Relaxed structures from a DFT study of F at the asymmetric 70° grain boundary (10 -6 -4 1)/(8 -6 -2 -9) in hcp Ru

They can include metastable forms and reference structures, such as a clean host or a free molecule. Learned potentials proposed many of the starting structures, and made any amorphous part.

A form of the boundary (F4Ru234), relaxed in r2SCAN:
238
Lattice="9.7382 0 0.0018 4.1066 10.3436 0.0051 0.1748 -6.6128 32.3577" pbc="T T T"
Ru 10.287 10.174 0.028
Ru 3.914 8.473 0.236
Ru 6.541 8.136 0.293
Ru 9.913 6.44 0.507
Ru 2.796 6.102 0.56
Ru 8.801 4.078 0.819
Ru 6.176 4.418 0.789
Ru 5.059 2.041 1.083
Ru 2.435 2.384 1.057
Ru 1.312 0.005 1.343
Ru 8.429 0.346 1.315
Ru 11.404 8.313 1.629
Ru 8.789 8.648 1.588
Ru 7.671 6.281 1.912
Ru 5.04 6.629 1.873
Ru 11.04 4.587 2.14
Ru 3.93 4.254 2.191
Ru 9.926 2.221 2.43
Ru 7.313 2.564 2.382
Ru 3.564 0.518 2.649
Ru 6.183 0.185 2.677
Ru 3.91 8.826 2.911
Ru 6.543 8.498 2.968
Ru 9.906 6.798 3.204
Ru 12.524 6.461 3.268
Ru 8.797 4.431 3.531
Ru 6.177 4.764 3.465
Ru 2.442 2.713 3.726
Ru 5.071 2.391 3.751
Ru 1.324 0.335 4.016
Ru 8.435 0.705 4.02
Ru 11.406 8.67 4.304
Ru 8.77 9 4.281
Ru 5.039 6.978 4.503
Ru 7.624 6.646 4.565
Ru 3.931 4.581 4.8
Ru 11.082 4.915 4.846
Ru 9.97 2.56 5.113
Ru 7.328 2.91 5.097
Ru 6.193 0.543 5.338
Ru 3.567 0.851 5.347
Ru 13.609 9.189 5.52
Ru 6.506 8.813 5.679
Ru 9.955 7.169 5.78
Ru 12.508 6.831 5.941
Ru 8.74 4.832 6.132
Ru 6.17 5.178 6.224
Ru 5.116 2.728 6.337
Ru 2.49 3.048 6.495
Ru 1.341 0.687 6.602
Ru 8.425 1.105 6.737
Ru 4.729 -1.053 6.966
Ru 7.336 -1.342 7.073
F 4.152 5.677 7.178
Ru 9.907 3.173 7.619
Ru 10.6 5.774 7.698
Ru 8.183 6.804 7.666
Ru 0.232 -1.572 7.902
Ru 6.095 0.942 7.869
Ru 7.248 3.388 7.859
Ru 3.435 1.038 8.118
Ru 2.718 -1.535 8.337
Ru 5.639 6.614 8.338
Ru 4.61 3.249 8.719
F 12.339 5.596 8.946
Ru 10.561 0.621 9.001
Ru 8.017 -0.018 9.234
Ru 2.055 2.97 9.161
Ru 12.372 7.733 9.422
Ru 8.743 4.998 9.53
Ru 5.227 -0.308 9.804
Ru 8.986 2.447 9.756
Ru 9.854 7.393 9.778
Ru 6.135 4.697 10.125
Ru 6.474 2.038 10.17
Ru 7.192 7.08 10.327
Ru 2.649 -0.533 10.507
Ru 3.826 1.755 10.708
Ru 3.435 4.395 10.72
Ru 9.841 -1 10.91
Ru 4.611 6.743 10.924
Ru 10.546 4.006 11.225
Ru 7.167 -1.394 11.402
Ru 10.962 1.407 11.356
Ru 11.659 6.403 11.546
Ru 7.924 3.626 11.748
Ru 8.317 0.986 11.818
Ru 4.574 -1.729 11.993
Ru 9.063 6.014 11.967
Ru 5.318 3.3 12.243
Ru 5.697 0.617 12.294
Ru 1.967 -2.098 12.497
Ru 6.454 5.653 12.57
Ru 2.732 2.926 12.835
Ru 3.103 0.29 12.916
Ru 9.077 -2.459 13.068
Ru 3.841 5.293 13.125
Ru 10.195 -0.105 13.39
Ru 9.815 2.533 13.365
Ru 10.55 7.51 13.6
Ru 10.939 4.893 13.666
Ru 7.569 -0.474 13.912
Ru 7.197 2.15 13.892
Ru 7.947 7.145 14.128
Ru 8.321 4.55 14.196
Ru 4.593 1.799 14.423
Ru 4.964 -0.833 14.454
Ru 5.704 4.169 14.711
Ru 5.323 6.789 14.687
Ru 2.335 -1.198 14.992
Ru 1.948 1.42 14.953
Ru 12.438 6.413 15.213
Ru 3.079 3.803 15.269
Ru 9.451 -1.575 15.53
Ru 9.066 1.053 15.488
Ru 10.192 3.436 15.808
Ru 9.816 6.041 15.758
Ru 6.457 0.676 16.017
Ru 6.829 -1.939 16.064
Ru 7.568 3.069 16.338
Ru 7.196 5.684 16.292
Ru 3.834 0.309 16.548
Ru 4.209 -2.297 16.598
Ru 4.575 5.319 16.825
Ru 4.959 2.692 16.867
Ru 1.587 -2.669 17.142
Ru 10.946 -0.058 17.086
Ru 12.078 2.325 17.402
Ru 11.691 4.943 17.364
Ru 8.321 -0.425 17.644
Ru 8.702 -3.044 17.668
Ru 9.432 1.945 17.933
Ru 9.062 4.578 17.902
Ru 6.078 -3.4 18.228
Ru 5.704 -0.805 18.16
Ru 6.456 4.219 18.444
Ru 6.828 1.594 18.463
Ru 3.086 -1.148 18.689
Ru 3.476 -3.766 18.755
Ru 4.211 1.211 18.99
Ru 3.83 3.849 18.965
Ru 10.184 -1.549 19.23
Ru 4.948 6.204 19.287
Ru 10.923 3.455 19.439
Ru 11.294 0.819 19.52
Ru 7.571 -1.909 19.785
Ru 12.059 5.843 19.858
Ru 8.708 0.445 20.112
Ru 8.328 3.128 20.061
Ru 4.962 -2.27 20.388
Ru 9.451 5.474 20.363
Ru 5.708 2.759 20.538
Ru 6.101 0.118 20.607
Ru 2.366 -2.659 20.809
Ru 3.064 2.337 20.999
Ru 6.859 5.139 20.953
Ru 3.48 -0.262 21.131
Ru 9.415 -2.998 21.432
Ru 4.184 4.745 21.446
Ru 10.59 -0.65 21.635
Ru 10.2 1.989 21.648
Ru 11.376 4.277 21.849
Ru 6.833 -3.336 22.029
Ru 7.89 -0.953 22.23
Ru 7.551 1.707 22.186
Ru 4.172 -3.648 22.578
Ru 5.039 1.298 22.6
Ru 8.798 4.053 22.552
Ru 5.283 -1.253 22.825
Ru 1.654 -3.989 22.933
Ru 6.009 3.762 23.122
Ru 11.97 0.774 23.194
F 1.687 -1.852 23.41
Ru 3.464 3.123 23.354
Ru 9.416 0.495 23.636
Ru 8.387 -2.869 24.017
Ru 11.308 5.28 24.018
Ru 10.591 2.707 24.238
Ru 6.777 0.357 24.497
Ru 7.931 2.803 24.486
Ru 13.793 5.317 24.454
Ru 5.843 -3.06 24.689
Ru 3.426 -2.029 24.657
Ru 4.119 0.571 24.736
F 9.874 -1.933 25.177
Ru 6.69 5.086 25.282
Ru 9.297 4.797 25.39
Ru 5.6 2.639 25.618
Ru 12.684 3.057 25.754
Ru 11.535 0.696 25.86
Ru 8.91 1.017 26.018
Ru 7.855 -1.434 26.132
Ru 5.286 -1.087 26.223
Ru 1.517 -3.086 26.414
Ru 4.071 -3.424 26.575
Ru 7.52 -5.069 26.677
Ru 0.417 -5.444 26.835
Ru 10.459 2.894 27.008
Ru 7.833 3.202 27.017
Ru 4.056 1.184 27.242
Ru 6.698 0.834 27.258
Ru 2.943 -1.171 27.51
Ru 10.095 -0.837 27.555
Ru 6.402 -2.901 27.79
Ru 8.987 -3.234 27.853
Ru 5.256 -5.256 28.075
Ru 2.619 -4.926 28.051
Ru 5.591 3.039 28.335
Ru 12.701 3.409 28.34
Ru 11.584 1.031 28.629
Ru 8.954 1.354 28.605
Ru 5.228 -0.687 28.824
Ru 7.848 -1.019 28.89
Ru 1.502 -2.716 29.087
Ru 4.12 -3.054 29.151
Ru 10.115 -5.081 29.445
Ru 7.482 -4.754 29.387
Ru 10.462 3.226 29.706
Ru 7.842 3.56 29.678
Ru 4.099 1.523 29.925
Ru 6.713 1.181 29.973
Ru 2.985 -0.843 30.215
Ru 10.096 -0.51 30.164
Ru 6.354 -2.537 30.444
Ru 8.985 -2.885 30.483
Ru 2.621 -4.569 30.727
Ru 5.236 -4.904 30.767
Ru 5.597 3.398 31.04
Ru 12.713 3.739 31.012
Ru 11.59 1.36 31.298
Ru 8.967 1.704 31.273
Ru 5.224 -0.334 31.537
Ru 7.849 -0.673 31.567
Ru 4.112 -2.696 31.849
Ru 11.229 -2.357 31.796
Ru 10.111 -4.728 32.12
Ru 7.485 -4.391 32.062
Ru 3.738 -6.429 32.327

A form of the boundary (F4Ru236), relaxed in r2SCAN:
240
Lattice="9.7382 0 0.0013 4.1066 10.3436 -0.0094 0.7931 -5.8278 32.5912" pbc="T T T"
Ru 10.286 10.169 0.028
Ru 3.92 8.48 0.249
Ru 6.548 8.141 0.286
Ru 9.915 6.448 0.521
Ru 2.797 6.108 0.559
Ru 8.798 4.073 0.826
Ru 6.178 4.41 0.776
Ru 2.435 2.378 1.043
Ru 5.057 2.042 1.099
Ru 8.425 0.343 1.325
Ru 1.315 0.007 1.357
Ru 11.408 8.317 1.633
Ru 8.792 8.655 1.598
Ru 5.045 6.622 1.84
Ru 7.67 6.279 1.897
Ru 11.041 4.594 2.134
Ru 3.931 4.251 2.15
Ru 9.924 2.215 2.428
Ru 7.304 2.556 2.401
Ru 6.178 0.184 2.709
Ru 3.567 0.52 2.654
Ru 3.916 8.832 2.908
Ru 6.544 8.488 2.971
Ru 9.913 6.804 3.202
Ru 12.533 6.457 3.255
Ru 8.797 4.432 3.525
Ru 6.168 4.775 3.47
Ru 2.446 2.736 3.712
Ru 5.065 2.396 3.76
Ru 1.32 0.351 4.008
Ru 8.422 0.697 4.01
Ru 11.399 8.677 4.346
Ru 8.787 9.017 4.299
Ru 5.048 6.974 4.537
Ru 7.671 6.641 4.585
Ru 3.916 4.612 4.841
Ru 11.036 4.946 4.825
Ru 9.93 2.551 5.071
Ru 7.309 2.897 5.105
Ru 3.572 0.876 5.348
Ru 6.195 0.534 5.423
Ru 13.667 9.156 5.598
Ru 6.555 8.829 5.652
Ru 12.477 6.837 5.88
Ru 9.879 7.164 5.944
Ru 6.207 5.1 6.104
Ru 8.803 4.798 6.176
Ru 5.059 2.807 6.444
Ru 2.455 3.062 6.391
Ru 1.339 0.735 6.614
Ru 8.444 1.035 6.713
Ru 4.67 -1 7.007
Ru 11.386 9.033 7.019
Ru 5.07 7.315 7.101
Ru 7.646 6.913 7.294
Ru 3.845 4.931 7.418
Ru 9.954 2.966 7.631
Ru 10.991 5.309 7.565
Ru 7.333 3.471 7.884
Ru 6.159 1.051 8.016
Ru 9.668 -0.965 8.135
Ru 3.509 1.19 8.06
Ru 2.472 -1.277 8.373
Ru 9.771 7.473 8.593
Ru 4.927 3.265 8.902
F 12.44 6.204 8.931
F 5.113 6.423 9.02
Ru 10.919 0.928 9.144
Ru 2.297 3.328 9.133
Ru 8.96 5.313 9.478
Ru 12.056 8.192 9.547
Ru 8.114 0.41 9.59
Ru 5.717 -0.672 9.8
Ru 9.352 2.809 9.934
Ru 6.448 5.043 10.179
Ru 6.782 2.454 10.348
Ru 7.621 7.514 10.362
Ru 3.024 -0.218 10.56
Ru 3.712 4.683 10.821
Ru 4.109 2.063 10.885
Ru 10.141 -0.665 10.969
Ru 4.903 7.072 11.078
Ru 10.855 4.392 11.296
Ru 11.269 1.751 11.466
Ru 7.477 -0.966 11.671
Ru 11.999 6.784 11.678
Ru 8.202 4.03 11.843
Ru 8.63 1.334 11.956
Ru 4.874 -1.338 12.132
Ru 9.385 6.375 12.075
Ru 5.621 3.659 12.335
Ru 5.993 1.01 12.439
Ru 2.284 -1.723 12.607
Ru 6.761 6.05 12.625
Ru 3.038 3.278 12.92
Ru 3.399 0.639 13.038
Ru 9.405 -2.102 13.189
Ru 4.128 5.673 13.212
Ru 10.506 0.261 13.509
Ru 10.131 2.921 13.481
Ru 10.854 7.857 13.73
Ru 11.25 5.266 13.772
Ru 7.505 2.528 14.009
Ru 7.89 -0.107 14.098
Ru 8.252 7.512 14.23
Ru 8.632 4.917 14.251
Ru 4.895 2.166 14.542
Ru 5.273 -0.468 14.592
Ru 6.003 4.542 14.813
Ru 5.633 7.144 14.78
Ru 2.639 -0.836 15.11
Ru 2.254 1.787 15.079
Ru 12.741 6.789 15.328
Ru 3.387 4.172 15.376
Ru 9.387 1.421 15.612
Ru 9.759 -1.204 15.658
Ru 10.501 3.802 15.913
Ru 10.123 6.417 15.871
Ru 6.755 1.052 16.141
Ru 7.134 -1.561 16.204
Ru 7.887 3.433 16.444
Ru 7.509 6.045 16.381
Ru 4.52 -1.932 16.715
Ru 4.141 0.682 16.673
Ru 4.883 5.688 16.928
Ru 5.255 3.064 16.974
Ru 11.255 0.312 17.21
Ru 1.901 -2.304 17.257
Ru 12.388 2.697 17.506
Ru 12.003 5.321 17.475
Ru 9.009 -2.659 17.805
Ru 8.64 -0.057 17.772
Ru 9.747 2.318 18.044
Ru 9.369 4.952 17.993
Ru 6.01 -0.432 18.334
Ru 6.391 -3.028 18.356
Ru 6.753 4.591 18.488
Ru 7.137 1.957 18.577
Ru 3.393 -0.782 18.814
Ru 3.789 -3.372 18.855
Ru 4.511 1.563 19.104
Ru 4.136 4.223 19.076
Ru 10.514 -1.189 19.373
Ru 5.237 6.586 19.396
Ru 11.243 3.846 19.548
Ru 11.604 1.207 19.665
Ru 7.881 -1.565 19.96
Ru 12.358 6.208 19.979
Ru 8.649 3.474 20.146
Ru 9.022 0.826 20.25
Ru 5.257 -1.89 20.511
Ru 9.768 5.822 20.454
Ru 6.013 3.15 20.629
Ru 6.44 0.455 20.743
Ru 2.644 -2.299 20.908
Ru 7.165 5.451 20.915
Ru 3.373 2.734 21.12
Ru 3.787 0.093 21.289
Ru 9.74 -2.587 21.507
Ru 4.502 5.15 21.617
Ru 10.533 2.422 21.7
Ru 10.93 -0.199 21.765
Ru 11.618 4.703 22.026
Ru 7.021 -3.029 22.224
Ru 7.861 2.03 22.238
Ru 8.195 -0.559 22.406
Ru 5.29 1.676 22.652
Ru 8.925 5.157 22.785
Ru 2.586 -3.708 23.039
Ru 6.528 4.074 22.995
Ru 5.683 -0.828 23.108
Ru 3.724 3.557 23.441
Ru 12.345 1.156 23.452
F 9.529 -1.938 23.565
F 2.202 -1.719 23.654
Ru 9.715 1.22 23.683
Ru 4.871 -2.989 23.992
Ru 12.171 5.762 24.213
Ru 11.134 3.294 24.525
Ru 4.975 5.449 24.451
Ru 8.483 3.434 24.569
Ru 7.309 1.014 24.701
Ru 3.651 -0.824 25.02
Ru 4.688 1.519 24.954
Ru 10.797 -0.446 25.167
Ru 6.996 -2.429 25.291
Ru 9.572 -2.83 25.484
Ru 3.256 -4.548 25.566
Ru 9.972 5.485 25.578
Ru 6.198 3.449 25.872
Ru 13.303 3.749 25.972
Ru 9.583 1.678 26.141
Ru 12.187 1.423 26.195
Ru 5.839 -0.313 26.409
Ru 8.435 -0.616 26.482
Ru 4.763 -2.679 26.641
Ru 2.166 -2.352 26.706
Ru 8.087 -4.344 26.934
Ru 0.975 -4.671 26.987
Ru 11.07 3.609 27.237
Ru 8.447 3.951 27.162
Ru 7.333 1.587 27.48
Ru 4.712 1.933 27.515
Ru 10.726 -0.128 27.744
Ru 3.606 -0.461 27.761
Ru 9.594 -2.489 28.048
Ru 6.971 -2.156 28
Ru 3.243 -4.193 28.24
Ru 5.855 -4.532 28.287
Ru 6.22 3.788 28.575
Ru 13.323 4.134 28.577
Ru 9.578 2.089 28.826
Ru 12.196 1.749 28.873
Ru 8.474 -0.291 29.116
Ru 5.845 0.052 29.06
Ru 2.109 -1.972 29.33
Ru 4.729 -2.32 29.384
Ru 8.099 -4.004 29.615
Ru 10.726 -4.347 29.678
Ru 11.076 3.965 29.932
Ru 8.465 4.301 29.876
Ru 7.338 1.928 30.184
Ru 4.719 2.27 30.158
Ru 10.711 0.233 30.435
Ru 3.601 -0.11 30.451
Ru 9.598 -2.138 30.745
Ru 6.973 -1.795 30.688
Ru 5.851 -4.17 30.987
Ru 3.235 -3.832 30.953
Ru 13.328 4.478 31.229
Ru 6.217 4.142 31.26
Ru 12.208 2.107 31.543
Ru 9.586 2.443 31.486
Ru 8.464 0.075 31.81
Ru 5.844 0.412 31.759
Ru 11.845 -1.623 32.027
Ru 4.727 -1.963 32.065
Ru 10.723 -3.996 32.337
Ru 8.094 -3.656 32.299
Ru 4.356 -5.684 32.557

A form of the boundary (F4Ru236), relaxed in r2SCAN:
240
Lattice="9.7382 0 -0.0013 4.1066 10.3436 -0.0039 0.4352 -6.0478 32.5296" pbc="T T T"
Ru 10.286 10.169 0.026
Ru 6.548 8.14 0.287
Ru 3.918 8.48 0.25
Ru 9.914 6.447 0.522
Ru 2.795 6.108 0.558
Ru 8.796 4.074 0.825
Ru 6.178 4.41 0.774
Ru 2.433 2.379 1.042
Ru 5.054 2.043 1.096
Ru 8.426 0.342 1.318
Ru 1.314 0.008 1.356
Ru 11.406 8.316 1.638
Ru 8.793 8.653 1.596
Ru 5.045 6.619 1.837
Ru 7.674 6.279 1.907
Ru 3.93 4.252 2.146
Ru 11.04 4.593 2.132
Ru 9.923 2.215 2.423
Ru 7.305 2.556 2.401
Ru 6.178 0.184 2.701
Ru 3.567 0.52 2.657
Ru 3.914 8.83 2.907
Ru 6.545 8.488 2.963
Ru 9.912 6.812 3.228
Ru 12.535 6.456 3.257
Ru 8.791 4.428 3.53
Ru 6.166 4.774 3.472
Ru 2.441 2.737 3.71
Ru 5.065 2.393 3.762
Ru 1.327 0.347 4.016
Ru 8.422 0.69 4
Ru 8.787 9.016 4.297
Ru 11.398 8.685 4.356
Ru 5.054 6.978 4.525
Ru 7.674 6.645 4.595
Ru 3.911 4.622 4.835
Ru 11.035 4.948 4.822
Ru 9.923 2.545 5.061
Ru 7.305 2.895 5.111
Ru 6.189 0.519 5.394
Ru 3.575 0.88 5.354
Ru 6.567 8.845 5.63
Ru 13.671 9.148 5.594
Ru 12.475 6.833 5.885
Ru 9.899 7.16 5.939
Ru 6.203 5.114 6.11
Ru 8.789 4.797 6.164
Ru 5.04 2.83 6.43
Ru 2.42 3.086 6.393
Ru 1.349 0.734 6.614
Ru 8.448 0.997 6.688
Ru 4.656 -1.002 7.021
Ru 5.135 7.293 7.074
Ru 11.364 9.018 7.111
Ru 3.838 4.936 7.4
Ru 7.789 6.904 7.435
Ru 10.937 5.292 7.544
Ru 9.891 2.954 7.613
Ru 6.146 1.073 7.93
Ru 7.278 3.497 7.893
Ru 9.689 -1.019 8.1
Ru 3.472 1.166 8.116
Ru 2.48 -1.323 8.363
Ru 4.811 3.265 8.892
F 12.37 6.115 8.917
F 5.043 6.357 8.974
Ru 9.714 7.816 9.001
Ru 10.77 0.901 9.131
Ru 2.185 3.268 9.121
Ru 8.017 0.333 9.452
Ru 8.865 5.336 9.464
Ru 12.196 8.086 9.535
Ru 9.172 2.756 9.891
Ru 5.375 -0.029 9.997
Ru 6.31 4.944 10.186
Ru 6.642 2.328 10.302
Ru 7.4 7.379 10.344
Ru 2.801 -0.31 10.584
Ru 3.906 1.98 10.832
Ru 3.565 4.597 10.811
Ru 9.948 -0.752 10.944
Ru 4.695 7.008 11.042
Ru 10.706 4.301 11.277
Ru 11.095 1.665 11.465
Ru 7.266 -1.087 11.571
Ru 11.802 6.675 11.645
Ru 8.028 3.92 11.827
Ru 8.453 1.244 11.913
Ru 9.202 6.261 12.033
Ru 4.715 -1.487 12.066
Ru 5.451 3.574 12.316
Ru 5.811 0.883 12.408
Ru 2.095 -1.838 12.571
Ru 6.58 5.942 12.627
Ru 2.861 3.187 12.911
Ru 3.223 0.541 13.016
Ru 9.22 -2.197 13.151
Ru 3.946 5.582 13.187
Ru 10.323 0.163 13.48
Ru 9.947 2.817 13.456
Ru 10.671 7.768 13.694
Ru 11.067 5.162 13.751
Ru 7.702 -0.2 14.03
Ru 7.329 2.436 13.98
Ru 8.452 4.833 14.244
Ru 8.066 7.41 14.203
Ru 4.713 2.062 14.514
Ru 5.087 -0.568 14.55
Ru 5.823 4.438 14.789
Ru 5.446 7.053 14.764
Ru 2.074 1.69 15.05
Ru 2.458 -0.939 15.077
Ru 12.558 6.693 15.3
Ru 3.207 4.076 15.355
Ru 9.575 -1.303 15.622
Ru 9.199 1.323 15.579
Ru 9.941 6.313 15.844
Ru 10.318 3.706 15.892
Ru 6.578 0.944 16.105
Ru 6.95 -1.668 16.165
Ru 7.697 3.341 16.423
Ru 7.325 5.954 16.363
Ru 3.958 0.579 16.636
Ru 4.335 -2.028 16.683
Ru 5.077 2.962 16.948
Ru 4.701 5.588 16.905
Ru 1.718 -2.408 17.228
Ru 11.068 0.21 17.173
Ru 12.202 2.596 17.478
Ru 11.817 5.225 17.45
Ru 8.452 -0.153 17.738
Ru 8.83 -2.768 17.763
Ru 9.563 2.223 18.014
Ru 9.189 4.853 17.978
Ru 6.21 -3.124 18.324
Ru 5.824 -0.548 18.284
Ru 6.946 1.849 18.547
Ru 6.573 4.485 18.498
Ru 3.604 -3.483 18.834
Ru 3.209 -0.876 18.777
Ru 3.953 4.122 19.047
Ru 4.329 1.468 19.071
Ru 10.33 -1.297 19.341
Ru 5.055 6.482 19.377
Ru 11.052 3.744 19.512
Ru 11.414 1.098 19.616
Ru 7.695 -1.657 19.901
Ru 12.181 6.124 19.956
Ru 8.465 3.402 20.119
Ru 8.825 0.711 20.211
Ru 5.073 -1.976 20.495
Ru 9.561 5.773 20.462
Ru 5.822 3.042 20.614
Ru 6.248 0.365 20.701
Ru 2.474 -2.39 20.883
Ru 7.01 5.373 20.957
Ru 3.18 2.62 21.063
Ru 3.569 -0.016 21.251
Ru 9.581 -2.722 21.486
Ru 4.328 5.038 21.584
Ru 10.711 -0.311 21.717
Ru 10.37 2.305 21.696
Ru 11.475 4.595 21.944
Ru 6.875 -3.094 22.183
Ru 7.634 1.957 22.226
Ru 7.966 -0.659 22.342
Ru 8.9 4.314 22.53
Ru 5.104 1.529 22.637
Ru 2.08 -3.801 22.992
Ru 5.411 -1.051 23.064
Ru 6.258 3.952 23.075
Ru 12.09 1.017 23.406
Ru 3.506 3.384 23.397
Ru 4.562 -3.531 23.527
F 9.233 -2.072 23.553
F 1.906 -1.83 23.61
Ru 9.465 1.02 23.635
Ru 11.795 5.609 24.165
Ru 10.804 3.12 24.412
Ru 4.586 5.304 24.428
Ru 6.998 0.788 24.635
Ru 8.13 3.213 24.597
Ru 4.384 1.331 24.914
Ru 3.339 -1.006 24.984
Ru 6.487 -2.619 25.093
Ru 10.437 -0.651 25.128
Ru 7.018 5.611 25.413
Ru 9.14 -3.008 25.454
Ru 9.62 5.287 25.507
Ru 5.828 3.289 25.84
Ru 12.927 3.551 25.914
Ru 11.856 1.199 26.135
Ru 9.236 1.455 26.098
Ru 8.072 -0.828 26.417
Ru 5.487 -0.511 26.364
Ru 4.376 -2.875 26.589
Ru 1.8 -2.548 26.642
Ru 0.605 -4.863 26.934
Ru 7.709 -4.56 26.898
Ru 8.087 3.766 27.134
Ru 10.701 3.406 27.174
Ru 6.97 1.391 27.417
Ru 4.353 1.741 27.467
Ru 3.241 -0.663 27.706
Ru 10.365 -0.337 27.693
Ru 6.601 -2.36 27.933
Ru 9.221 -2.693 28.003
Ru 5.489 -4.731 28.231
Ru 2.877 -4.4 28.172
Ru 5.853 3.596 28.527
Ru 12.948 3.939 28.512
Ru 11.835 1.548 28.817
Ru 9.211 1.892 28.766
Ru 5.484 -0.143 28.998
Ru 8.109 -0.489 29.055
Ru 4.363 -2.527 29.3
Ru 1.74 -2.171 29.27
Ru 10.361 -4.545 29.621
Ru 7.731 -4.202 29.565
Ru 8.098 4.102 29.827
Ru 10.709 3.765 29.871
Ru 6.971 1.729 30.126
Ru 4.353 2.07 30.105
Ru 3.236 -0.308 30.396
Ru 10.345 0.033 30.382
Ru 6.601 -1.994 30.621
Ru 9.231 -2.334 30.691
Ru 5.483 -4.368 30.932
Ru 2.869 -4.03 30.89
Ru 5.85 3.943 31.21
Ru 12.962 4.277 31.172
Ru 9.221 2.242 31.432
Ru 11.843 1.906 31.486
Ru 5.479 0.211 31.702
Ru 8.098 -0.125 31.754
Ru 4.362 -2.162 32.006
Ru 11.48 -1.822 31.97
Ru 7.728 -3.855 32.241
Ru 10.358 -4.195 32.277
Ru 3.99 -5.884 32.502
